Relaxed structures from a DFT study of Cr on Rh's site at the 1/2⟨110⟩ edge dislocation in Rh (Fm-3m)

They can include metastable forms and reference structures, such as a clean host or a free molecule. Learned potentials proposed many of the starting structures, and made any amorphous part.

The defect in the dipole's cell (CrRh743), relaxed in PBEsol with the first 504 atoms held:
744
Lattice="41.6992 0 0 0.0692 26.1953 2.3156 0 0 9.2623" pbc="T T T"
Rh 36.153 1.019 0.745
Rh 14 1.176 0.719
Rh 38.925 1.153 0.724
Rh 0.006 1.285 0.7
Rh 11.214 1.309 0.691
Rh 2.791 1.379 0.671
Rh 5.601 1.407 0.656
Rh 8.422 1.389 0.664
Rh 22.491 7.32 0.716
Rh 25.157 7.276 0.715
Rh 27.825 7.275 0.715
Rh 30.493 7.317 0.715
Rh 19.832 7.403 0.717
Rh 33.156 7.396 0.716
Rh 17.188 7.516 0.725
Rh 35.806 7.503 0.72
Rh 38.43 7.634 0.739
Rh 27.861 0.737 0.801
Rh 30.628 0.792 0.788
Rh 33.389 0.894 0.767
Rh 14.578 7.658 0.751
Rh 12.017 7.824 0.811
Rh 41.007 7.792 0.788
Rh 1.848 7.905 0.868
Rh 4.384 7.889 0.949
Rh 9.481 7.899 0.9
Rh 6.939 7.875 0.963
Rh 7.033 3.547 1.344
Rh 12.718 3.399 1.441
Rh 1.308 3.503 1.411
Rh 9.903 3.521 1.391
Rh 4.162 3.551 1.354
Rh 23.738 2.932 1.529
Rh 26.478 2.904 1.532
Rh 29.216 2.93 1.529
Rh 20.998 3.008 1.517
Rh 31.953 3.004 1.519
Rh 18.252 3.119 1.499
Rh 34.696 3.109 1.502
Rh 37.447 3.234 1.481
Rh 15.493 3.253 1.474
Rh 40.213 3.371 1.452
Rh 29.138 9.481 1.477
Rh 31.776 9.541 1.483
Rh 34.407 9.638 1.492
Rh 37.022 9.764 1.509
Rh 13.395 9.936 1.548
Rh 39.62 9.91 1.537
Rh 34.248 16.243 1.51
Rh 36.844 16.389 1.54
Rh 0.509 10.043 1.577
Rh 3.093 10.103 1.615
Rh 5.663 10.103 1.632
Rh 8.229 10.099 1.623
Rh 10.809 10.058 1.59
Rh 39.457 16.518 1.558
Rh 0.388 16.619 1.567
Rh 3.026 16.684 1.574
Rh 5.665 16.708 1.577
Rh 8.304 16.691 1.575
Rh 5.607 5.671 1.94
Rh 2.731 5.662 2.002
Rh 8.459 5.662 1.965
Rh 11.401 5.601 2.108
Rh 16.992 5.339 2.244
Rh 35.967 5.327 2.25
Rh 14.24 5.472 2.208
Rh 38.702 5.452 2.223
Rh 41.498 5.583 2.156
Rh 30.432 11.698 2.241
Rh 7.062 25.436 2.25
Rh 22.426 5.138 2.272
Rh 25.132 5.09 2.277
Rh 27.836 5.09 2.277
Rh 30.541 5.136 2.273
Rh 19.714 5.225 2.262
Rh 33.25 5.219 2.264
Rh 33.052 11.78 2.257
Rh 35.662 11.901 2.276
Rh 38.263 12.043 2.299
Rh 12.157 12.201 2.336
Rh 40.862 12.181 2.328
Rh 32.866 18.359 2.256
Rh 35.438 18.519 2.309
Rh 38.056 18.652 2.33
Rh 1.667 18.846 2.336
Rh 40.704 18.763 2.335
Rh 4.334 18.893 2.336
Rh 7.002 18.897 2.336
Rh 9.669 18.858 2.336
Rh 34.92 25 2.33
Rh 37.693 25.135 2.309
Rh 12.598 25.284 2.283
Rh 40.458 25.262 2.287
Rh 1.52 25.368 2.266
Rh 4.286 25.429 2.251
Rh 9.834 25.385 2.261
Rh 1.765 12.274 2.36
Rh 4.365 12.309 2.383
Rh 6.959 12.308 2.386
Rh 9.555 12.281 2.368
Rh 32.139 24.871 2.355
Rh 15.391 1.105 3.046
Rh 37.538 1.086 3.05
Rh 12.607 1.247 3.021
Rh 40.314 1.221 3.028
Rh 1.398 1.339 3
Rh 4.191 1.401 2.976
Rh 7.014 1.404 2.972
Rh 9.82 1.358 2.991
Rh 23.824 7.293 3.031
Rh 26.491 7.27 3.03
Rh 29.16 7.291 3.031
Rh 21.16 7.357 3.032
Rh 31.826 7.352 3.031
Rh 34.484 7.447 3.033
Rh 18.507 7.456 3.035
Rh 15.878 7.583 3.05
Rh 37.122 7.566 3.042
Rh 31.704 13.924 3.019
Rh 34.305 14.039 3.05
Rh 29.246 0.758 3.112
Rh 32.009 0.839 3.093
Rh 34.77 0.955 3.071
Rh 13.291 7.742 3.093
Rh 39.725 7.71 3.074
Rh 0.58 7.864 3.14
Rh 36.904 14.182 3.078
Rh 39.507 14.319 3.099
Rh 0.423 14.427 3.116
Rh 10.9 14.44 3.12
Rh 3.044 14.491 3.131
Rh 5.663 14.512 3.139
Rh 8.281 14.496 3.134
Rh 36.52 20.767 3.131
Rh 39.245 20.887 3.111
Rh 0.26 20.987 3.099
Rh 2.967 21.057 3.092
Rh 5.671 21.086 3.089
Rh 8.376 21.067 3.091
Rh 3.115 7.908 3.229
Rh 10.748 7.88 3.169
Rh 33.753 20.635 3.176
Rh 5.66 7.875 3.282
Rh 8.213 7.888 3.255
Rh 2.727 3.541 3.696
Rh 5.598 3.55 3.658
Rh 8.47 3.543 3.677
Rh 11.318 3.47 3.736
Rh 25.108 2.911 3.847
Rh 27.847 2.91 3.847
Rh 22.369 2.965 3.84
Rh 30.584 2.962 3.841
Rh 19.627 3.06 3.824
Rh 33.324 3.054 3.827
Rh 16.875 3.184 3.803
Rh 36.07 3.17 3.808
Rh 14.108 3.325 3.774
Rh 38.828 3.302 3.783
Rh 41.604 3.441 3.75
Rh 27.818 9.467 3.79
Rh 30.457 9.506 3.795
Rh 33.093 9.586 3.803
Rh 35.717 9.698 3.815
Rh 38.323 9.835 3.837
Rh 14.689 9.859 3.846
Rh 32.954 16.171 3.806
Rh 35.545 16.317 3.842
Rh 1.567 23.199 3.843
Rh 9.782 23.215 3.841
Rh 4.304 23.256 3.836
Rh 7.043 23.263 3.835
Rh 12.102 10.006 3.884
Rh 40.914 9.983 3.872
Rh 1.802 10.084 3.913
Rh 4.38 10.106 3.942
Rh 6.945 10.101 3.946
Rh 9.517 10.087 3.924
Rh 38.149 16.457 3.866
Rh 40.77 16.573 3.879
Rh 1.706 16.656 3.886
Rh 4.346 16.701 3.892
Rh 6.985 16.704 3.892
Rh 9.623 16.667 3.887
Rh 32.239 22.713 3.938
Rh 35.018 22.852 3.903
Rh 37.778 22.985 3.877
Rh 40.526 23.104 3.858
Rh 9.921 5.642 4.338
Rh 4.181 5.672 4.271
Rh 7.027 5.668 4.258
Rh 1.252 5.631 4.398
Rh 15.623 5.404 4.545
Rh 12.839 5.542 4.488
Rh 40.089 5.519 4.515
Rh 23.779 5.109 4.591
Rh 26.484 5.084 4.593
Rh 29.188 5.107 4.591
Rh 21.071 5.178 4.583
Rh 31.895 5.173 4.585
Rh 18.355 5.279 4.57
Rh 34.607 5.27 4.573
Rh 37.33 5.388 4.554
Rh 31.743 11.733 4.564
Rh 34.359 11.836 4.581
Rh 36.964 11.971 4.602
Rh 39.562 12.115 4.629
Rh 34.145 18.441 4.602
Rh 36.742 18.589 4.638
Rh 39.378 18.711 4.65
Rh 36.308 25.068 4.635
Rh 39.076 25.2 4.614
Rh 0.14 25.319 4.592
Rh 11.216 25.34 4.587
Rh 2.901 25.405 4.573
Rh 5.673 25.44 4.565
Rh 8.449 25.417 4.569
Rh 0.464 12.235 4.659
Rh 10.856 12.248 4.668
Rh 3.066 12.298 4.689
Rh 5.662 12.311 4.703
Rh 8.256 12.3 4.695
Rh 0.334 18.808 4.651
Rh 3 18.874 4.652
Rh 5.669 18.9 4.652
Rh 8.336 18.883 4.652
Rh 30.748 24.82 4.686
Rh 33.53 24.933 4.658
Rh 0.006 1.285 5.331
Rh 11.214 1.309 5.322
Rh 2.791 1.379 5.302
Rh 5.601 1.407 5.287
Rh 8.422 1.389 5.295
Rh 22.491 7.32 5.347
Rh 25.157 7.276 5.346
Rh 27.825 7.275 5.346
Rh 30.493 7.317 5.347
Rh 19.832 7.403 5.348
Rh 33.156 7.396 5.347
Rh 27.861 0.737 5.432
Rh 30.628 0.792 5.419
Rh 33.389 0.894 5.398
Rh 36.153 1.019 5.376
Rh 14 1.176 5.35
Rh 38.925 1.153 5.355
Rh 17.188 7.516 5.356
Rh 35.806 7.503 5.351
Rh 38.43 7.634 5.37
Rh 14.578 7.658 5.382
Rh 12.017 7.824 5.443
Rh 41.007 7.792 5.419
Rh 33.005 13.975 5.351
Rh 35.604 14.11 5.38
Rh 38.204 14.253 5.405
Rh 40.813 14.378 5.423
Rh 1.733 14.465 5.44
Rh 9.59 14.474 5.443
Rh 37.885 20.829 5.435
Rh 40.603 20.94 5.42
Rh 1.614 21.026 5.41
Rh 9.729 21.04 5.409
Rh 4.32 21.077 5.406
Rh 7.023 21.083 5.405
Rh 1.848 7.905 5.5
Rh 9.481 7.899 5.531
Rh 4.354 14.506 5.452
Rh 6.972 14.509 5.454
Rh 32.336 20.574 5.542
Rh 35.145 20.702 5.464
Rh 4.384 7.889 5.58
Rh 6.939 7.875 5.594
Rh 1.308 3.503 6.042
Rh 7.033 3.547 5.975
Rh 9.903 3.521 6.022
Rh 4.162 3.551 5.985
Rh 20.998 3.008 6.148
Rh 18.252 3.119 6.13
Rh 34.696 3.109 6.133
Rh 37.447 3.234 6.112
Rh 15.493 3.252 6.105
Rh 12.718 3.399 6.072
Rh 40.213 3.371 6.083
Rh 29.138 9.481 6.108
Rh 31.776 9.541 6.114
Rh 34.407 9.638 6.123
Rh 37.022 9.764 6.14
Rh 34.248 16.243 6.141
Rh 5.673 23.266 6.15
Rh 23.738 2.932 6.16
Rh 26.478 2.904 6.163
Rh 29.216 2.93 6.161
Rh 31.953 3.004 6.15
Rh 13.395 9.936 6.179
Rh 39.62 9.91 6.169
Rh 0.509 10.043 6.208
Rh 3.093 10.103 6.246
Rh 10.809 10.058 6.221
Rh 36.844 16.389 6.171
Rh 39.457 16.518 6.189
Rh 0.388 16.619 6.198
Rh 3.026 16.684 6.205
Rh 5.665 16.708 6.208
Rh 8.304 16.691 6.206
Rh 33.633 22.782 6.235
Rh 36.4 22.92 6.205
Rh 39.153 23.047 6.183
Rh 0.198 23.155 6.166
Rh 2.935 23.233 6.154
Rh 8.413 23.245 6.153
Rh 11.152 23.174 6.163
Rh 5.663 10.103 6.263
Rh 8.229 10.099 6.254
Rh 2.731 5.662 6.633
Rh 5.607 5.671 6.571
Rh 8.459 5.662 6.597
Rh 11.401 5.601 6.739
Rh 14.24 5.472 6.839
Rh 41.498 5.583 6.787
Rh 22.426 5.138 6.903
Rh 25.132 5.09 6.908
Rh 27.836 5.09 6.908
Rh 30.541 5.136 6.904
Rh 19.714 5.225 6.893
Rh 33.25 5.219 6.895
Rh 16.992 5.339 6.875
Rh 35.967 5.327 6.881
Rh 38.702 5.452 6.854
Rh 30.432 11.698 6.872
Rh 33.052 11.78 6.888
Rh 35.662 11.901 6.907
Rh 38.263 12.043 6.93
Rh 32.866 18.359 6.887
Rh 35.438 18.519 6.94
Rh 37.693 25.135 6.94
Rh 12.598 25.284 6.914
Rh 40.458 25.262 6.919
Rh 1.52 25.368 6.897
Rh 4.286 25.429 6.883
Rh 7.062 25.436 6.881
Rh 9.834 25.385 6.892
Rh 12.157 12.201 6.967
Rh 40.862 12.181 6.959
Rh 1.765 12.274 6.991
Rh 4.365 12.309 7.014
Rh 6.959 12.308 7.017
Rh 9.555 12.281 6.999
Rh 38.056 18.652 6.961
Rh 1.667 18.846 6.967
Rh 40.704 18.763 6.967
Rh 4.334 18.893 6.967
Rh 7.002 18.897 6.967
Rh 9.669 18.858 6.967
Rh 32.139 24.871 6.986
Rh 34.92 25 6.961
Rh 1.398 1.339 7.631
Rh 4.191 1.401 7.607
Rh 7.014 1.404 7.603
Rh 9.82 1.358 7.622
Rh 31.704 13.924 7.65
Rh 29.246 0.758 7.742
Rh 32.009 0.839 7.724
Rh 34.77 0.955 7.702
Rh 15.391 1.105 7.677
Rh 37.538 1.086 7.681
Rh 12.607 1.247 7.652
Rh 40.314 1.221 7.659
Rh 23.824 7.293 7.662
Rh 26.491 7.27 7.661
Rh 29.16 7.291 7.662
Rh 21.16 7.357 7.663
Rh 31.826 7.352 7.662
Rh 34.484 7.447 7.663
Rh 18.507 7.456 7.666
Rh 15.878 7.583 7.681
Rh 37.122 7.566 7.673
Rh 13.291 7.742 7.723
Rh 39.725 7.71 7.705
Rh 34.305 14.039 7.682
Rh 36.904 14.182 7.709
Rh 39.507 14.319 7.73
Rh 0.423 14.427 7.747
Rh 39.245 20.887 7.742
Rh 0.26 20.987 7.73
Rh 2.967 21.057 7.723
Rh 5.671 21.086 7.721
Rh 8.376 21.067 7.722
Rh 0.58 7.864 7.771
Rh 10.748 7.88 7.8
Rh 10.9 14.44 7.751
Rh 3.044 14.491 7.762
Rh 5.663 14.512 7.77
Rh 8.281 14.496 7.765
Rh 33.753 20.635 7.808
Rh 36.52 20.767 7.763
Rh 3.115 7.909 7.86
Rh 5.66 7.875 7.913
Rh 8.213 7.888 7.885
Rh 2.727 3.541 8.327
Rh 5.598 3.55 8.288
Rh 8.47 3.543 8.308
Rh 16.874 3.183 8.434
Rh 36.07 3.17 8.439
Rh 14.108 3.325 8.405
Rh 38.828 3.302 8.414
Rh 41.604 3.441 8.381
Rh 11.318 3.469 8.366
Rh 27.818 9.467 8.421
Rh 30.457 9.506 8.426
Rh 33.093 9.586 8.434
Rh 35.717 9.698 8.446
Rh 32.954 16.171 8.437
Rh 25.108 2.911 8.478
Rh 27.847 2.91 8.478
Rh 22.369 2.965 8.471
Rh 30.584 2.962 8.472
Rh 19.627 3.06 8.455
Rh 33.324 3.054 8.457
Rh 38.323 9.835 8.468
Rh 14.689 9.859 8.477
Rh 12.102 10.006 8.515
Rh 40.914 9.983 8.503
Rh 1.802 10.084 8.544
Rh 35.545 16.317 8.473
Rh 38.149 16.457 8.497
Rh 40.77 16.573 8.51
Rh 1.706 16.656 8.517
Rh 4.346 16.701 8.523
Rh 6.985 16.704 8.523
Rh 9.623 16.667 8.518
Rh 35.018 22.852 8.534
Rh 37.778 22.985 8.508
Rh 40.526 23.104 8.489
Rh 1.567 23.199 8.474
Rh 9.782 23.215 8.472
Rh 4.304 23.256 8.467
Rh 7.043 23.263 8.466
Rh 4.38 10.106 8.573
Rh 6.945 10.101 8.577
Rh 9.517 10.087 8.555
Rh 32.239 22.713 8.569
Rh 4.181 5.672 8.902
Rh 7.027 5.668 8.889
Rh 1.251 5.631 9.029
Rh 9.921 5.642 8.969
Rh 12.839 5.542 9.119
Rh 40.089 5.519 9.145
Rh 23.779 5.109 9.221
Rh 26.484 5.084 9.224
Rh 29.188 5.107 9.222
Rh 21.071 5.178 9.214
Rh 31.895 5.173 9.216
Rh 18.355 5.279 9.201
Rh 34.607 5.27 9.204
Rh 15.623 5.404 9.176
Rh 37.33 5.388 9.185
Rh 31.743 11.733 9.195
Rh 34.359 11.836 9.212
Rh 36.964 11.971 9.233
Rh 34.145 18.441 9.233
Rh 39.076 25.2 9.245
Rh 0.14 25.319 9.223
Rh 11.216 25.34 9.218
Rh 2.901 25.405 9.204
Rh 5.673 25.44 9.196
Rh 8.449 25.417 9.2
Rh 39.562 12.115 9.259
Rh 0.464 12.235 9.29
Rh 10.856 12.248 9.299
Rh 3.066 12.298 9.32
Rh 5.662 12.311 9.334
Rh 8.256 12.3 9.326
Rh 36.742 18.589 9.269
Rh 39.378 18.711 9.28
Rh 0.334 18.808 9.282
Rh 3 18.874 9.282
Rh 5.669 18.9 9.283
Rh 8.336 18.883 9.282
Rh 30.748 24.82 9.317
Rh 33.53 24.933 9.288
Rh 36.308 25.068 9.266
Rh 33.005 13.975 9.982
Rh 35.604 14.11 10.011
Rh 38.204 14.253 10.035
Rh 1.614 21.026 10.041
Rh 9.729 21.04 10.04
Rh 4.32 21.078 10.036
Rh 7.023 21.083 10.036
Rh 40.813 14.378 10.054
Rh 1.733 14.465 10.071
Rh 4.354 14.506 10.083
Rh 6.972 14.509 10.085
Rh 9.59 14.474 10.074
Rh 35.145 20.702 10.095
Rh 37.885 20.829 10.066
Rh 40.603 20.94 10.051
Rh 32.336 20.574 10.173
Rh 36.4 22.92 10.836
Rh 39.153 23.047 10.813
Rh 0.198 23.155 10.796
Rh 2.935 23.233 10.785
Rh 8.413 23.245 10.784
Rh 11.152 23.174 10.794
Rh 5.673 23.266 10.781
Rh 33.633 22.782 10.866
Rh 16.784 1.029 0.741
Rh 25.083 0.737 0.801
Rh 22.314 0.791 0.791
Rh 19.551 0.899 0.766
Rh 23.937 16.084 1.427
Rh 29.075 16.068 1.43
Rh 21.361 16.155 1.439
Rh 21.224 9.548 1.483
Rh 23.86 9.485 1.476
Rh 26.498 9.464 1.473
Rh 18.597 9.648 1.495
Rh 15.987 9.782 1.515
Rh 31.659 16.116 1.469
Rh 18.772 16.248 1.51
Rh 16.183 16.408 1.538
Rh 13.57 16.536 1.558
Rh 10.941 16.633 1.568
Rh 22.67 18.296 2.101
Rh 25.222 18.304 2.079
Rh 27.785 18.288 2.092
Rh 22.575 11.705 2.239
Rh 25.193 11.667 2.227
Rh 27.811 11.664 2.228
Rh 20.156 18.34 2.243
Rh 30.326 18.262 2.171
Rh 19.958 11.789 2.256
Rh 17.351 11.915 2.277
Rh 14.754 12.065 2.304
Rh 17.597 18.532 2.307
Rh 14.978 18.67 2.332
Rh 12.331 18.78 2.336
Rh 18.152 25.005 2.328
Rh 15.368 25.153 2.306
Rh 23.723 24.784 2.385
Rh 26.544 24.767 2.398
Rh 29.354 24.785 2.383
Rh 20.935 24.87 2.357
Rh 21.311 13.924 3.022
Rh 23.909 13.881 2.985
Rh 26.505 13.863 2.976
Rh 29.101 13.87 2.989
Rh 18.713 14.05 3.049
Rh 26.473 0.73 3.119
Rh 20.933 0.841 3.095
Rh 23.698 0.759 3.113
Rh 18.167 0.964 3.07
Rh 16.117 14.201 3.078
Rh 13.515 14.339 3.101
Rh 16.533 20.781 3.134
Rh 13.8 20.906 3.111
Rh 11.085 21.004 3.098
Rh 19.32 20.633 3.18
Rh 22.217 20.532 3.338
Rh 30.872 20.531 3.305
Rh 25.121 20.506 3.423
Rh 27.959 20.499 3.416
Rh 25.222 16.076 3.731
Rh 27.789 16.067 3.735
Rh 22.541 9.511 3.795
Rh 25.179 9.469 3.789
Rh 19.908 9.593 3.804
Rh 17.289 9.712 3.819
Rh 22.648 16.098 3.751
Rh 30.367 16.08 3.763
Rh 20.068 16.176 3.803
Rh 17.482 16.333 3.842
Rh 14.879 16.475 3.867
Rh 12.257 16.589 3.879
Rh 20.827 22.711 3.94
Rh 18.044 22.859 3.902
Rh 15.277 23.003 3.876
Rh 12.525 23.124 3.856
Rh 23.668 22.628 4
Rh 26.542 22.624 4.028
Rh 29.409 22.626 3.994
Rh 23.958 18.287 4.416
Rh 26.509 18.3 4.39
Rh 29.06 18.266 4.441
Rh 23.885 11.682 4.548
Rh 26.503 11.66 4.541
Rh 29.121 11.676 4.549
Rh 21.42 18.297 4.522
Rh 31.595 18.294 4.531
Rh 21.266 11.739 4.564
Rh 18.652 11.847 4.582
Rh 16.051 11.99 4.605
Rh 13.456 12.139 4.635
Rh 18.879 18.448 4.609
Rh 16.291 18.605 4.641
Rh 13.656 18.729 4.649
Rh 16.758 25.081 4.633
Rh 13.983 25.221 4.61
Rh 11.001 18.823 4.651
Rh 22.326 24.818 4.69
Rh 25.127 24.769 4.71
Rh 27.953 24.768 4.709
Rh 19.542 24.938 4.658
Rh 22.611 13.899 5.316
Rh 25.209 13.866 5.293
Rh 27.802 13.863 5.296
Rh 30.402 13.89 5.318
Rh 25.083 0.738 5.433
Rh 22.314 0.793 5.421
Rh 19.552 0.899 5.398
Rh 16.781 1.033 5.373
Rh 20.009 13.984 5.353
Rh 17.415 14.127 5.381
Rh 14.817 14.273 5.406
Rh 12.208 14.395 5.426
Rh 15.161 20.847 5.437
Rh 12.441 20.959 5.42
Rh 17.908 20.714 5.468
Rh 20.728 20.576 5.556
Rh 23.671 20.501 5.717
Rh 26.532 20.5 5.743
Rh 29.397 20.505 5.695
Rh 26.505 16.073 6.047
Rh 21.224 9.549 6.114
Rh 23.86 9.485 6.107
Rh 26.497 9.466 6.105
Rh 18.597 9.648 6.126
Rh 15.988 9.786 6.147
Rh 21.36 16.12 6.088
Rh 23.94 16.071 6.058
Rh 29.075 16.067 6.062
Rh 31.66 16.116 6.1
Rh 18.779 16.255 6.146
Rh 16.186 16.409 6.174
Rh 13.571 16.536 6.19
Rh 10.941 16.633 6.199
Rh 19.433 22.787 6.239
Rh 16.657 22.935 6.205
Rh 13.899 23.067 6.181
Rh 25.099 22.622 6.337
Rh 27.974 22.62 6.333
Rh 22.237 22.652 6.284
Rh 30.833 22.656 6.278
Rh 25.224 18.298 6.713
Rh 27.786 18.288 6.723
Rh 22.688 18.244 6.789
Rh 30.327 18.263 6.801
Rh 22.575 11.706 6.871
Rh 25.194 11.667 6.859
Rh 27.811 11.665 6.86
Rh 19.959 11.789 6.889
Rh 17.35 11.913 6.908
Rh 14.753 12.066 6.936
Rh 20.187 18.373 6.929
Rh 17.605 18.534 6.945
Rh 15.369 25.153 6.937
Rh 14.981 18.67 6.961
Rh 12.332 18.78 6.966
Rh 23.721 24.784 7.018
Rh 26.539 24.764 7.027
Rh 29.354 24.785 7.015
Rh 20.934 24.869 6.99
Rh 18.149 25.01 6.961
Rh 23.914 13.87 7.616
Rh 26.504 13.867 7.609
Rh 29.101 13.871 7.62
Rh 26.472 0.73 7.749
Rh 20.933 0.84 7.725
Rh 23.697 0.758 7.744
Rh 18.169 0.963 7.7
Rh 21.31 13.942 7.65
Rh 18.706 14.036 7.677
Rh 16.117 14.202 7.71
Rh 13.514 14.339 7.732
Rh 13.8 20.906 7.743
Rh 11.084 21.004 7.729
Rh 19.291 20.65 7.809
Rh 16.53 20.782 7.766
Rh 30.874 20.531 7.935
Rh 22.212 20.463 7.989
Rh 27.953 20.5 8.047
Rh 25.116 20.505 8.052
Rh 22.541 9.512 8.426
Rh 25.178 9.47 8.421
Rh 19.909 9.595 8.436
Rh 22.636 16.121 8.398
Rh 25.214 16.085 8.364
Rh 27.786 16.069 8.366
Rh 30.365 16.081 8.395
Rh 20.081 16.212 8.442
Rh 17.29 9.712 8.451
Rh 17.487 16.334 8.473
Rh 14.881 16.476 8.497
Rh 12.258 16.589 8.51
Rh 18.043 22.863 8.539
Rh 15.276 23.004 8.508
Rh 12.524 23.124 8.487
Rh 23.656 22.623 8.632
Rh 29.41 22.625 8.624
Rh 20.838 22.692 8.575
Rh 26.538 22.624 8.655
Rh 26.501 18.302 9.023
Rh 23.894 18.314 9.059
Rh 29.052 18.267 9.072
Rh 21.266 11.747 9.195
Rh 23.884 11.682 9.18
Rh 26.502 11.662 9.173
Rh 29.121 11.676 9.181
Rh 18.653 11.848 9.215
Rh 16.051 11.988 9.237
Cr 21.405 18.241 9.156
Rh 31.59 18.294 9.162
Rh 18.948 18.463 9.233
Rh 13.983 25.221 9.241
Rh 13.456 12.138 9.267
Rh 16.295 18.604 9.272
Rh 13.662 18.729 9.281
Rh 11.006 18.823 9.282
Rh 22.326 24.816 9.321
Rh 25.127 24.769 9.341
Rh 27.952 24.767 9.339
Rh 19.545 24.933 9.288
Rh 16.757 25.083 9.265
Rh 22.61 13.904 9.946
Rh 25.206 13.873 9.924
Rh 27.801 13.864 9.927
Rh 30.401 13.89 9.949
Rh 20.012 13.991 9.978
Rh 17.416 14.126 10.009
Rh 14.817 14.273 10.037
Rh 12.208 14.395 10.057
Rh 17.906 20.712 10.101
Rh 15.165 20.848 10.068
Rh 12.442 20.958 10.05
Rh 20.758 20.5 10.169
Rh 29.401 20.506 10.324
Rh 23.697 20.53 10.351
Rh 26.537 20.501 10.374
Rh 26.503 16.077 10.675
Rh 16.658 22.934 10.837
Rh 13.898 23.067 10.812
Rh 22.227 22.646 10.913
Rh 30.833 22.656 10.91
Rh 19.432 22.781 10.866
Rh 25.115 22.631 10.969
Rh 27.975 22.621 10.963
